Relaxed structures from a DFT study of interstitial Ag at the coherent twin boundary on (111) in Si (Fd-3m)

They can include metastable forms, forms that only their symmetry keeps from distorting, and reference structures, such as a clean host or a free molecule. Many lattices were held, and may come from another functional. Learned potentials proposed many of the starting structures, and made any amorphous part.

A periodic cell with the fault and a point defect at one site (1 Ag and 288 Si atoms, charge +1), relaxed in r2SCAN:
289
Lattice="11.54 -6.6626 0 0 13.3252 0 0 0 37.7229" pbc="T T T"
Ag 0.001 2.216 0.781
Si 3.854 -0.005 2.346
Si 7.69 0.001 2.346
Si 5.779 3.332 2.346
Si 9.619 3.322 2.346
Si 0.003 6.666 2.346
Si 3.856 6.664 2.346
Si 7.692 6.658 2.346
Si 1.927 9.985 2.346
Si 5.766 9.995 2.346
Si 9.579 -3.31 2.377
Si 1.966 3.353 2.377
Si 0.003 13.276 2.377
Si 5.775 -1.114 3.138
Si 9.619 -1.09 3.143
Si 3.869 2.209 3.143
Si 7.696 2.218 3.137
Si 5.772 5.549 3.138
Si 9.601 5.538 3.143
Si 1.928 5.573 3.143
Si 0.003 8.884 3.138
Si 3.849 8.881 3.137
Si 7.676 8.871 3.143
Si 1.945 12.201 3.143
Si 0.003 2.219 3.274
Si 5.772 -1.112 5.493
Si 9.616 -1.108 5.498
Si 3.856 2.22 5.498
Si 7.696 2.218 5.493
Si 9.618 5.544 5.498
Si 1.93 5.555 5.498
Si 5.774 5.55 5.493
Si 0.003 8.88 5.493
Si 3.85 8.881 5.493
Si 7.69 8.882 5.498
Si 1.928 12.207 5.498
Si 0.003 2.219 5.603
Si 3.853 -2.225 6.281
Si 7.694 -2.222 6.279
Si 1.946 1.097 6.298
Si 5.776 1.106 6.281
Si 9.62 1.112 6.281
Si 3.852 4.441 6.28
Si 7.693 4.437 6.281
Si 0.003 4.463 6.297
Si 1.927 7.775 6.281
Si 5.77 7.769 6.281
Si 9.6 7.759 6.297
Si 0.003 11.1 6.28
Si 3.851 -2.224 8.634
Si 7.696 -2.223 8.632
Si 1.933 1.105 8.647
Si 5.775 1.107 8.634
Si 9.619 1.11 8.633
Si 0.003 4.446 8.647
Si 3.851 4.44 8.632
Si 7.695 4.438 8.633
Si 1.927 7.772 8.634
Si 5.772 7.77 8.634
Si 9.614 7.767 8.647
Si 0.003 11.101 8.632
Si 5.774 -3.335 9.42
Si 9.618 -3.332 9.421
Si 3.856 -0.006 9.426
Si 7.698 -0.002 9.419
Si 1.929 3.33 9.421
Si 5.773 3.328 9.42
Si 9.619 3.33 9.419
Si 0.003 6.667 9.426
Si 3.849 6.661 9.42
Si 7.691 6.657 9.425
Si 1.927 9.993 9.42
Si 0.003 13.321 9.421
Si 5.774 -3.334 11.793
Si 9.62 -3.333 11.794
Si 0.003 -0.002 11.794
Si 3.852 -0.003 11.797
Si 7.697 -0.002 11.793
Si 1.927 3.33 11.794
Si 5.773 3.329 11.793
Si 9.62 3.33 11.793
Si 0.003 6.663 11.797
Si 3.849 6.66 11.793
Si 7.695 6.659 11.797
Si 1.927 9.993 11.793
Si 9.619 -5.554 12.578
Si 3.851 -2.224 12.579
Si 7.696 -2.223 12.578
Si 1.927 1.108 12.578
Si 5.775 1.108 12.579
Si 9.619 1.11 12.579
Si 0.003 4.441 12.578
Si 3.85 4.44 12.579
Si 7.696 4.438 12.579
Si 1.927 7.772 12.579
Si 5.772 7.771 12.579
Si 0.003 11.102 12.579
Si 9.62 -5.553 14.93
Si 3.85 -2.223 14.931
Si 7.697 -2.222 14.93
Si 1.927 1.109 14.93
Si 5.774 1.109 14.931
Si 9.62 1.11 14.931
Si 0.004 4.441 14.93
Si 3.85 4.44 14.931
Si 7.697 4.44 14.931
Si 1.928 7.772 14.931
Si 5.773 7.772 14.931
Si 0.004 11.103 14.931
Si 7.697 -4.443 15.711
Si 1.927 -1.112 15.712
Si 5.773 -1.112 15.712
Si 9.62 -1.112 15.711
Si 0.003 2.22 15.711
Si 3.85 2.219 15.712
Si 7.697 2.219 15.713
Si 1.927 5.551 15.711
Si 5.773 5.551 15.712
Si 9.62 5.551 15.711
Si 0.004 8.882 15.712
Si 3.85 8.882 15.713
Si 7.697 -4.443 18.065
Si 1.927 -1.111 18.065
Si 5.774 -1.111 18.066
Si 9.621 -1.111 18.065
Si 0.004 2.22 18.065
Si 3.85 2.22 18.066
Si 7.697 2.22 18.066
Si 1.927 5.551 18.065
Si 5.774 5.551 18.066
Si 9.621 5.551 18.065
Si 0.004 8.883 18.066
Si 3.851 8.883 18.067
Si 5.774 -3.332 18.848
Si 9.62 -3.332 18.847
Si 0.004 -0.001 18.847
Si 3.85 -0.001 18.847
Si 7.697 -0.001 18.847
Si 1.927 3.33 18.847
Si 5.774 3.33 18.848
Si 9.62 3.33 18.847
Si 0.004 6.662 18.847
Si 3.85 6.662 18.848
Si 7.697 6.662 18.847
Si 1.927 9.993 18.848
Si 5.774 -3.332 21.201
Si 9.621 -3.332 21.201
Si 0.004 -0.001 21.201
Si 3.85 0 21.201
Si 7.697 -0.001 21.201
Si 1.927 3.331 21.201
Si 5.774 3.331 21.201
Si 9.62 3.331 21.201
Si 0.004 6.662 21.201
Si 3.851 6.662 21.201
Si 7.697 6.662 21.201
Si 1.927 9.993 21.201
Si 9.621 -5.553 21.983
Si 3.85 -2.221 21.983
Si 7.697 -2.221 21.983
Si 1.927 1.11 21.983
Si 5.774 1.11 21.983
Si 9.62 1.11 21.983
Si 0.004 4.441 21.983
Si 3.85 4.441 21.983
Si 7.697 4.441 21.983
Si 1.927 7.772 21.983
Si 5.774 7.772 21.983
Si 0.004 11.104 21.983
Si 9.621 -5.553 24.337
Si 3.851 -2.221 24.337
Si 7.697 -2.221 24.336
Si 1.928 1.11 24.337
Si 5.774 1.11 24.337
Si 9.621 1.11 24.337
Si 0.004 4.441 24.337
Si 3.851 4.441 24.336
Si 7.697 4.441 24.337
Si 1.927 7.772 24.337
Si 5.774 7.773 24.337
Si 0.004 11.104 24.336
Si 7.697 -4.442 25.118
Si 1.927 -1.111 25.118
Si 5.774 -1.111 25.118
Si 9.62 -1.111 25.118
Si 0.004 2.22 25.118
Si 3.851 2.221 25.118
Si 7.697 2.22 25.117
Si 1.927 5.551 25.118
Si 5.774 5.552 25.118
Si 9.621 5.551 25.118
Si 0.004 8.883 25.118
Si 3.851 8.883 25.117
Si 7.697 -4.442 27.469
Si 1.927 -1.112 27.469
Si 5.774 -1.111 27.47
Si 9.62 -1.111 27.469
Si 0.004 2.22 27.471
Si 3.851 2.221 27.47
Si 7.697 2.22 27.469
Si 1.928 5.551 27.47
Si 5.774 5.552 27.47
Si 9.621 5.551 27.47
Si 0.004 8.883 27.47
Si 3.851 8.883 27.469
Si 5.773 -3.332 28.255
Si 9.62 -3.332 28.256
Si 0.004 -0.001 28.256
Si 3.85 0 28.253
Si 7.697 0 28.255
Si 1.927 3.331 28.256
Si 5.774 3.331 28.255
Si 9.62 3.33 28.255
Si 0.004 6.661 28.253
Si 3.851 6.662 28.255
Si 7.698 6.663 28.253
Si 1.927 9.993 28.255
Si 5.772 -3.332 30.628
Si 9.619 -3.332 30.629
Si 0.004 -0.002 30.629
Si 3.848 0 30.625
Si 7.695 0 30.628
Si 1.928 3.331 30.629
Si 5.775 3.331 30.628
Si 9.62 3.328 30.628
Si 0.003 6.658 30.625
Si 3.852 6.663 30.628
Si 7.699 6.663 30.625
Si 1.927 9.991 30.628
Si 7.696 -4.442 31.412
Si 1.927 -1.113 31.412
Si 5.77 -1.109 31.409
Si 9.619 -1.11 31.412
Si 0.004 2.22 31.412
Si 3.852 2.221 31.412
Si 7.697 2.22 31.416
Si 9.621 5.549 31.412
Si 1.929 5.552 31.412
Si 5.778 5.554 31.409
Si 0.004 8.878 31.409
Si 3.851 8.883 31.416
Si 5.763 -1.106 33.759
Si 9.617 -1.107 33.764
Si 0.003 2.219 33.764
Si 3.855 2.22 33.764
Si 7.696 2.219 33.769
Si 9.617 5.546 33.764
Si 1.929 5.555 33.764
Si 5.783 5.556 33.759
Si 0.003 8.87 33.759
Si 3.85 8.882 33.769
Si 7.691 8.882 33.764
Si 1.929 12.208 33.764
Si 7.687 -2.217 34.531
Si 1.928 1.108 34.535
Si 0.003 4.442 34.535
Si 3.86 4.446 34.531
Si 9.619 7.771 34.535
Si 0.003 11.091 34.531
Si 3.85 -2.224 34.555
Si 5.774 1.11 34.555
Si 9.619 1.109 34.555
Si 7.697 4.439 34.555
Si 1.928 7.772 34.555
Si 5.772 7.772 34.555
Si 7.609 -2.173 36.878
Si 1.963 1.086 36.885
Si 5.77 1.117 36.911
Si 9.614 1.101 36.91
Si 7.705 4.438 36.911
Si 0.003 4.483 36.884
Si 3.935 4.489 36.879
Si 9.582 7.749 36.884
Si 1.932 7.764 36.911
Si 5.776 7.779 36.911
Si 0.003 11.001 36.878
Si 3.841 11.101 36.91
Si 9.508 -3.269 37.661
Si 3.866 -0.011 37.715
Si 7.687 0.018 37.713
Si 5.795 3.327 37.713
Si 9.606 3.311 37.713
Si 2.037 3.394 37.662
Si 0.003 6.68 37.715
Si 3.859 6.681 37.713
Si 7.68 6.651 37.715
Si 1.94 9.974 37.713
Si 5.75 9.989 37.713
Si 0.003 13.193 37.661

A periodic cell with the fault and a point defect at one site (1 Ag and 288 Si atoms, charge +1), relaxed in r2SCAN:
289
Lattice="11.54 -6.6626 0 0 13.3252 0 0 0 37.7229" pbc="T T T"
Si 11.538 -6.658 2.327
Si 5.768 -3.326 2.326
Si 9.614 -3.326 2.327
Si 3.847 0.005 2.327
Si 7.694 0.005 2.328
Si 1.923 3.334 2.326
Si 5.771 3.336 2.327
Si 9.617 3.336 2.326
Si -0.001 6.665 2.328
Si 3.846 6.665 2.327
Si 7.691 6.667 2.328
Si 1.923 9.997 2.327
Si 7.69 -4.436 3.108
Si 11.538 -4.437 3.109
Si 1.923 -1.106 3.107
Si 5.771 -1.105 3.109
Si 9.616 -1.106 3.113
Si 3.847 2.226 3.109
Si 7.695 2.227 3.108
Si 1.923 5.554 3.108
Si 5.769 5.556 3.113
Si 9.615 5.557 3.109
Si -0.001 8.886 3.109
Si 3.846 8.886 3.109
Si 7.686 -4.434 5.462
Si 11.536 -4.434 5.463
Si 1.923 -1.107 5.461
Si 5.774 -1.106 5.463
Si 9.616 -1.106 5.467
Si 3.849 2.229 5.463
Si 7.7 2.229 5.462
Si 11.537 2.221 5.463
Si 1.923 5.548 5.462
Si 5.769 5.556 5.467
Si 9.611 5.557 5.463
Si 3.848 8.883 5.463
Si 9.61 -5.544 6.237
Si 3.848 -2.218 6.234
Si 1.923 1.116 6.234
Si 5.776 1.118 6.237
Si 11.538 4.445 6.235
Si 1.923 7.77 6.237
Si 7.694 -2.216 6.253
Si 11.538 -2.216 6.253
Si 9.617 1.113 6.253
Si 3.848 4.446 6.253
Si 7.692 4.447 6.253
Si 5.769 7.776 6.253
Si 9.559 -5.515 8.586
Si 3.866 -2.229 8.586
Si 7.689 -2.211 8.606
Si 11.537 -2.223 8.606
Si 1.923 1.137 8.585
Si 5.827 1.148 8.586
Si 9.623 1.115 8.606
Si 3.849 4.439 8.606
Si 11.52 4.434 8.586
Si 7.697 4.451 8.606
Si 1.923 7.71 8.586
Si 5.762 7.778 8.606
Si 11.474 -6.621 9.363
Si 5.776 -3.331 9.406
Si 9.609 -3.314 9.406
Si 3.913 0.042 9.363
Si 7.709 0.003 9.406
Si 11.531 -0.009 9.406
Si 1.923 3.342 9.405
Si 5.777 3.349 9.406
Si 9.611 3.332 9.405
Si 3.855 6.653 9.406
Si 7.677 6.666 9.406
Si 1.923 9.921 9.364
Ag 1.925 -1.107 10.602
Si 11.473 -6.62 11.823
Si 5.776 -3.331 11.78
Si 9.609 -3.313 11.78
Si 3.914 0.043 11.823
Si 7.709 0.004 11.78
Si 11.531 -0.01 11.78
Si 1.923 3.343 11.78
Si 5.778 3.35 11.78
Si 9.61 3.332 11.78
Si 3.855 6.653 11.78
Si 7.677 6.666 11.78
Si 1.923 9.919 11.824
Si 9.558 -5.514 12.601
Si 3.867 -2.229 12.601
Si 7.689 -2.211 12.58
Si 11.537 -2.224 12.58
Si 1.923 1.138 12.6
Si 5.829 1.148 12.601
Si 9.623 1.115 12.58
Si 3.849 4.439 12.58
Si 11.52 4.434 12.6
Si 7.697 4.452 12.58
Si 1.923 7.709 12.601
Si 5.763 7.778 12.58
Si 9.61 -5.544 14.95
Si 7.694 -2.215 14.933
Si 11.539 -2.216 14.933
Si 5.777 1.119 14.95
Si 9.617 1.114 14.933
Si 3.848 4.446 14.933
Si 7.692 4.447 14.933
Si 5.77 7.776 14.933
Si 3.848 -2.217 14.952
Si 1.923 1.117 14.952
Si 11.538 4.445 14.952
Si 1.923 7.77 14.95
Si 7.686 -4.433 15.725
Si 11.537 -4.433 15.723
Si 1.923 -1.106 15.725
Si 5.775 -1.105 15.723
Si 9.617 -1.106 15.719
Si 3.849 2.229 15.723
Si 7.7 2.23 15.725
Si 11.538 2.221 15.723
Si 1.923 5.548 15.725
Si 5.77 5.557 15.719
Si 9.612 5.557 15.723
Si 3.849 8.883 15.723
Si 7.691 -4.435 18.078
Si 11.539 -4.436 18.078
Si 1.923 -1.105 18.079
Si 5.771 -1.105 18.078
Si 9.617 -1.105 18.074
Si 3.848 2.226 18.078
Si 7.696 2.227 18.078
Si 1.923 5.554 18.079
Si 5.77 5.557 18.074
Si 9.615 5.558 18.078
Si 0 8.887 18.078
Si 3.847 8.887 18.078
Si 5.768 -3.326 18.861
Si 9.615 -3.325 18.859
Si -0.001 0.005 18.859
Si 3.847 0.005 18.859
Si 7.695 0.005 18.859
Si 1.923 3.334 18.861
Si 5.771 3.337 18.859
Si 9.618 3.337 18.861
Si 0 6.666 18.859
Si 3.847 6.666 18.859
Si 7.691 6.668 18.859
Si 1.923 9.998 18.859
Si 5.769 -3.326 21.215
Si 9.616 -3.326 21.213
Si -0.001 0.005 21.214
Si 3.847 0.005 21.213
Si 7.694 0.005 21.213
Si 1.923 3.335 21.215
Si 5.77 3.336 21.213
Si 9.617 3.336 21.214
Si 0 6.667 21.214
Si 3.846 6.667 21.213
Si 7.692 6.667 21.213
Si 1.923 9.998 21.213
Si 9.616 -5.548 21.995
Si 3.846 -2.216 21.996
Si 7.693 -2.216 21.996
Si 1.923 1.114 21.996
Si 5.77 1.115 21.995
Si 9.616 1.115 21.996
Si -0.001 4.446 21.996
Si 3.846 4.446 21.996
Si 7.693 4.447 21.996
Si 1.923 7.777 21.995
Si 5.769 7.778 21.996
Si 0 11.109 21.996
Si 9.616 -5.547 24.349
Si 3.846 -2.216 24.35
Si 7.693 -2.216 24.35
Si 5.77 1.115 24.349
Si 9.616 1.115 24.35
Si 0 4.446 24.35
Si 3.846 4.446 24.35
Si 7.693 4.447 24.35
Si 1.923 7.778 24.349
Si 5.769 7.778 24.35
Si 1.923 1.115 24.35
Si 0 11.109 24.35
Si 7.693 -4.437 25.131
Si 1.923 -1.106 25.132
Si 5.769 -1.106 25.131
Si 9.616 -1.106 25.131
Si -0.001 2.225 25.131
Si 3.846 2.225 25.131
Si 7.693 2.226 25.131
Si 1.923 5.557 25.131
Si 5.769 5.557 25.131
Si 9.616 5.557 25.131
Si 0 8.888 25.131
Si 3.846 8.888 25.131
Si 7.693 -4.437 27.483
Si 1.923 -1.106 27.484
Si 5.77 -1.106 27.483
Si 9.616 -1.106 27.483
Si 0 2.225 27.483
Si 3.847 2.226 27.483
Si 7.693 2.226 27.483
Si 1.923 5.557 27.483
Si 5.77 5.557 27.483
Si 9.616 5.557 27.483
Si 0 8.888 27.483
Si 3.846 8.888 27.483
Si 5.769 -3.327 28.268
Si 9.616 -3.327 28.268
Si -0.001 0.005 28.269
Si 3.846 0.005 28.268
Si 7.693 0.004 28.268
Si 1.923 3.336 28.268
Si 5.77 3.336 28.269
Si 9.616 3.336 28.268
Si -0.001 6.667 28.269
Si 3.846 6.667 28.268
Si 7.693 6.667 28.268
Si 1.923 9.998 28.268
Si 5.769 -3.327 30.641
Si 9.616 -3.327 30.641
Si -0.001 0.004 30.641
Si 3.846 0.004 30.641
Si 7.693 0.004 30.641
Si 1.923 3.335 30.641
Si 5.769 3.335 30.641
Si 9.616 3.335 30.641
Si -0.001 6.666 30.641
Si 3.846 6.666 30.641
Si 7.693 6.666 30.641
Si 1.923 9.998 30.641
Si 7.693 -4.438 31.426
Si 1.923 -1.107 31.426
Si 5.769 -1.106 31.426
Si 9.616 -1.107 31.426
Si -0.001 2.225 31.426
Si 3.846 2.225 31.426
Si 7.693 2.225 31.426
Si 1.923 5.556 31.426
Si 5.77 5.556 31.426
Si 9.616 5.556 31.426
Si 0 8.887 31.426
Si 3.846 8.887 31.426
Si 7.692 -4.438 33.778
Si 1.922 -1.107 33.778
Si 5.769 -1.106 33.778
Si 9.616 -1.107 33.778
Si -0.001 2.225 33.778
Si 3.846 2.225 33.778
Si 7.692 2.225 33.778
Si 1.922 5.556 33.778
Si 5.769 5.556 33.778
Si 9.616 5.556 33.778
Si -0.001 8.887 33.779
Si 3.846 8.887 33.778
Si 9.616 -5.548 34.56
Si 3.846 -2.217 34.559
Si 7.692 -2.217 34.56
Si 1.923 1.114 34.559
Si 5.769 1.115 34.56
Si 9.616 1.114 34.56
Si -0.001 4.446 34.56
Si 3.846 4.446 34.56
Si 7.693 4.446 34.56
Si 1.923 7.777 34.56
Si 5.769 7.777 34.56
Si -0.001 11.109 34.56
Si 9.615 -5.548 36.914
Si 3.845 -2.217 36.913
Si 7.692 -2.217 36.914
Si 1.922 1.114 36.913
Si 5.77 1.115 36.914
Si 9.616 1.114 36.914
Si -0.001 4.446 36.914
Si 3.846 4.445 36.914
Si 7.692 4.446 36.914
Si 1.922 7.777 36.914
Si 5.769 7.777 36.914
Si -0.001 11.109 36.913
Si 5.769 -3.327 37.695
Si 9.615 -3.327 37.696
Si -0.001 0.004 37.696
Si 3.846 0.004 37.696
Si 7.693 0.004 37.696
Si 1.923 3.335 37.695
Si 5.77 3.336 37.696
Si 9.617 3.336 37.695
Si -0.001 6.666 37.696
Si 3.846 6.666 37.696
Si 7.692 6.667 37.696
Si 1.923 9.998 37.696

A periodic cell with the fault and a point defect at one site (1 Ag and 288 Si atoms, charge +1), relaxed in r2SCAN:
289
Lattice="11.54 -6.6626 0 0 13.3252 0 0 0 37.7229" pbc="T T T"
Ag 3.849 2.222 0.778
Si 9.611 -3.328 2.345
Si 7.698 -0.003 2.345
Si 11.534 0.004 2.345
Si 9.623 3.334 2.345
Si 3.847 6.668 2.345
Si 7.699 6.667 2.345
Si 11.536 6.66 2.345
Si 1.923 9.987 2.345
Si 5.771 9.987 2.345
Si 3.847 -0.047 2.376
Si 1.883 3.355 2.376
Si 5.811 3.355 2.376
Si 11.521 -4.452 3.142
Si 7.694 -4.442 3.136
Si 5.789 -1.122 3.142
Si 9.619 -1.111 3.137
Si 7.714 2.211 3.142
Si 1.923 5.575 3.142
Si 5.772 5.575 3.142
Si 9.615 5.551 3.137
Si 0.001 8.884 3.136
Si 3.847 8.886 3.137
Si 1.905 12.203 3.142
Si 3.847 2.221 3.272
Si 7.694 -4.442 5.492
Si 11.535 -4.44 5.497
Si 5.773 -1.116 5.497
Si 9.616 -1.11 5.492
Si 7.7 2.222 5.497
Si 1.92 5.557 5.497
Si 5.775 5.557 5.497
Si 9.618 5.553 5.492
Si 0.001 8.884 5.492
Si 3.847 8.883 5.492
Si 1.922 12.209 5.497
Si 3.848 2.221 5.6
Si 7.697 -2.223 6.28
Si 11.539 -2.219 6.279
Si 1.905 1.099 6.296
Si 5.791 1.099 6.296
Si 9.621 1.109 6.28
Si 7.697 4.443 6.279
Si 11.538 4.44 6.28
Si 3.848 4.465 6.296
Si 1.924 7.777 6.28
Si 5.771 7.777 6.28
Si 9.614 7.772 6.28
Si 3.848 11.102 6.279
Si 9.616 -5.553 8.633
Si 3.847 -2.222 8.631
Si 7.695 -2.222 8.633
Si 1.918 1.107 8.646
Si 5.777 1.107 8.646
Si 9.619 1.11 8.633
Si 0 4.442 8.631
Si 3.847 4.449 8.646
Si 7.695 4.442 8.631
Si 1.924 7.775 8.633
Si 5.771 7.775 8.633
Si -0.001 11.103 8.633
Si 5.772 -3.33 9.419
Si 9.618 -3.332 9.419
Si 3.848 -0.002 9.42
Si 7.7 -0.003 9.424
Si 1.922 3.333 9.42
Si 5.773 3.333 9.42
Si 9.617 3.331 9.419
Si 0.002 6.663 9.419
Si 3.848 6.67 9.424
Si 7.693 6.663 9.419
Si 11.535 6.659 9.425
Si 1.923 9.995 9.419
Si 5.771 -3.331 11.792
Si 9.618 -3.332 11.792
Si 3.847 -0.001 11.793
Si 7.696 -0.001 11.796
Si 1.923 3.332 11.793
Si 5.771 3.332 11.793
Si 9.617 3.331 11.792
Si 0.001 6.663 11.792
Si 3.847 6.665 11.796
Si 7.693 6.663 11.792
Si 11.539 6.662 11.796
Si 1.924 9.995 11.792
Si 9.616 -5.552 12.578
Si 3.847 -2.221 12.578
Si 7.694 -2.222 12.578
Si 1.923 1.11 12.577
Si 5.771 1.11 12.577
Si 9.618 1.111 12.578
Si 0 4.442 12.578
Si 3.847 4.443 12.577
Si 7.694 4.442 12.578
Si 1.923 7.774 12.578
Si 5.771 7.774 12.578
Si 0 11.103 12.578
Si 9.617 -5.552 14.93
Si 3.847 -2.221 14.93
Si 7.694 -2.221 14.93
Si 1.924 1.111 14.929
Si 5.771 1.111 14.929
Si 9.618 1.111 14.93
Si 0.001 4.442 14.93
Si 3.847 4.442 14.929
Si 7.694 4.442 14.93
Si 1.924 7.774 14.93
Si 5.771 7.774 14.93
Si 0.001 11.104 14.93
Si 7.694 -4.442 15.712
Si 1.924 -1.11 15.71
Si 5.771 -1.11 15.71
Si 9.617 -1.11 15.711
Si 0 2.221 15.71
Si 3.847 2.221 15.71
Si 7.694 2.221 15.71
Si 1.924 5.553 15.71
Si 5.771 5.553 15.71
Si 9.617 5.552 15.711
Si 0 8.884 15.712
Si 3.847 8.884 15.711
Si 7.694 -4.441 18.065
Si 1.924 -1.11 18.064
Si 5.77 -1.11 18.064
Si 9.617 -1.11 18.065
Si 0.001 2.221 18.064
Si 3.847 2.221 18.064
Si 7.694 2.221 18.064
Si 1.924 5.552 18.064
Si 5.77 5.552 18.064
Si 9.617 5.552 18.065
Si 0.001 8.884 18.065
Si 3.847 8.884 18.065
Si 5.77 -3.331 18.847
Si 9.617 -3.331 18.846
Si 0 0 18.846
Si 3.847 0 18.846
Si 7.694 0 18.846
Si 1.924 3.331 18.846
Si 5.77 3.331 18.846
Si 9.617 3.332 18.846
Si 0 6.663 18.846
Si 3.847 6.663 18.846
Si 7.694 6.663 18.847
Si 1.924 9.994 18.846
Si 5.77 -3.331 21.2
Si 9.617 -3.331 21.2
Si 0 0 21.2
Si 3.847 0 21.2
Si 7.693 0 21.2
Si 1.923 3.331 21.2
Si 5.77 3.331 21.2
Si 9.617 3.331 21.2
Si 0 6.663 21.2
Si 3.847 6.663 21.2
Si 7.693 6.663 21.2
Si 1.923 9.994 21.2
Si 9.617 -5.552 21.982
Si 3.846 -2.221 21.982
Si 7.693 -2.221 21.982
Si 1.923 1.111 21.982
Si 5.77 1.11 21.982
Si 9.616 1.11 21.982
Si 0 4.442 21.982
Si 3.846 4.442 21.982
Si 7.693 4.442 21.982
Si 1.923 7.773 21.982
Si 5.77 7.773 21.982
Si 0 11.104 21.982
Si 9.617 -5.552 24.336
Si 3.847 -2.221 24.335
Si 7.693 -2.221 24.336
Si 1.923 1.111 24.336
Si 5.77 1.111 24.336
Si 9.616 1.111 24.336
Si 0 4.442 24.335
Si 3.847 4.442 24.336
Si 7.693 4.442 24.335
Si 1.923 7.773 24.336
Si 5.77 7.773 24.336
Si 0 11.105 24.336
Si 7.693 -4.442 25.116
Si 1.923 -1.111 25.117
Si 5.769 -1.111 25.117
Si 9.616 -1.11 25.117
Si 0 2.221 25.116
Si 3.846 2.221 25.117
Si 7.693 2.221 25.117
Si 1.923 5.552 25.117
Si 5.77 5.552 25.117
Si 9.616 5.552 25.117
Si 0 8.884 25.116
Si 3.846 8.883 25.117
Si 7.693 -4.442 27.468
Si 1.924 -1.111 27.468
Si 5.769 -1.111 27.468
Si 9.616 -1.11 27.469
Si 0 2.222 27.468
Si 3.846 2.221 27.469
Si 7.693 2.222 27.469
Si 1.922 5.552 27.468
Si 5.771 5.552 27.468
Si 9.617 5.553 27.469
Si 0 8.884 27.468
Si 3.846 8.883 27.469
Si 5.77 -3.332 28.254
Si 9.616 -3.331 28.254
Si 0.001 0.001 28.252
Si 3.846 0 28.254
Si 7.692 0.001 28.252
Si 1.923 3.331 28.254
Si 5.77 3.331 28.254
Si 9.617 3.331 28.254
Si -0.001 6.663 28.254
Si 3.846 6.661 28.252
Si 7.693 6.663 28.254
Si 1.923 9.993 28.254
Si 9.614 -3.331 30.626
Si 0.002 0.001 30.623
Si 3.846 -0.001 30.628
Si 7.69 0.001 30.624
Si 11.538 0.001 30.626
Si 1.922 3.332 30.628
Si 5.771 3.332 30.628
Si 9.618 3.332 30.627
Si 3.846 6.66 30.624
Si 7.694 6.664 30.627
Si 1.923 9.992 30.626
Si 5.77 9.992 30.626
Si 7.693 -4.442 31.415
Si 11.538 -4.441 31.411
Si 5.77 -1.112 31.411
Si 9.612 -1.108 31.408
Si 3.846 2.221 31.411
Si 7.695 2.222 31.411
Si 1.921 5.553 31.411
Si 5.771 5.553 31.411
Si 9.62 5.555 31.408
Si 0 8.884 31.415
Si 3.846 8.879 31.408
Si 1.923 12.213 31.411
Si 7.693 -4.442 33.768
Si 11.534 -4.442 33.763
Si 5.772 -1.115 33.763
Si 9.606 -1.105 33.758
Si 3.846 2.221 33.763
Si 7.698 2.221 33.763
Si 1.92 5.557 33.763
Si 5.772 5.557 33.763
Si 9.626 5.558 33.758
Si 0 8.883 33.768
Si 3.846 8.872 33.758
Si 1.92 12.21 33.763
Si 11.53 -2.215 34.529
Si 1.922 1.11 34.534
Si 5.771 1.11 34.534
Si 3.846 4.443 34.534
Si 7.703 4.447 34.529
Si 3.846 11.093 34.529
Si 9.615 -5.551 34.554
Si 7.693 -2.222 34.554
Si 9.618 1.111 34.554
Si 1.922 7.774 34.554
Si 5.771 7.774 34.554
Si 0 11.103 34.554
Si 9.62 -5.544 36.909
Si 7.684 -2.222 36.909
Si 11.453 -2.171 36.877
Si 1.885 1.088 36.883
Si 5.808 1.089 36.883
Si 9.614 1.119 36.909
Si 3.846 4.486 36.883
Si 7.78 4.492 36.877
Si 1.918 7.766 36.909
Si 5.775 7.766 36.909
Si 3.846 11.005 36.877
Si 0.009 11.103 36.909
Si 9.594 -3.333 37.712
Si 3.847 -0.129 37.661
Si 7.71 -0.009 37.714
Si 11.531 0.021 37.712
Si 9.64 3.329 37.712
Si 1.812 3.396 37.661
Si 5.883 3.396 37.661
Si 3.847 6.682 37.714
Si 7.703 6.684 37.712
Si 11.524 6.653 37.714
Si 1.91 9.976 37.712
Si 5.783 9.976 37.712
